Relaxed crystal structures

Al2(CN2)3 (R-3c), relaxed in r2SCAN+rVV10:
{"group": "R-3c", "cell": {"a": 5.399, "c": 27.465}, "sites": [["Al", "12c", 0, 0, 0.1653], ["C", "18e", 0.3149, 0, 0.25], ["N", "36f", 0.0012, 0.3854, 0.5399]]}

BaHf4N6 (Cmcm), relaxed in r2SCAN+rVV10:
{"group": "Cmcm", "cell": {"a": 3.221, "b": 10.74, "c": 17.087}, "sites": [["Ba", "4c", 0, 0.1505, 0.25], ["Hf", "8f", 0, 0.1018, 0.6363], ["Hf", "8f", 0, 0.3688, 0.545], ["N", "4a", 0, 0, 0], ["N", "4c", 0, 0.8457, 0.25], ["N", "8f", 0, 0.2637, 0.0784], ["N", "8f", 0, 0.4761, 0.6434]]}

Ca3NF3 (Pm-3m), relaxed in r2SCAN+rVV10:
{"group": "Pm-3m", "cell": {"a": 4.764}, "sites": [["Ca", "3c", 0, 0.5, 0.5], ["N", "1b", 0.5, 0.5, 0.5], ["F", "3d", 0.5, 0, 0]]}

Y2ScN3 (P-3m1), relaxed in r2SCAN+rVV10:
{"group": "P-3m1", "cell": {"a": 3.365, "c": 8.238}, "sites": [["Y", "2d", "1/3", "2/3", 0.3266], ["Sc", "1a", 0, 0, 0], ["N", "1b", 0, 0, 0.5], ["N", "2d", "1/3", "2/3", 0.8459]]}
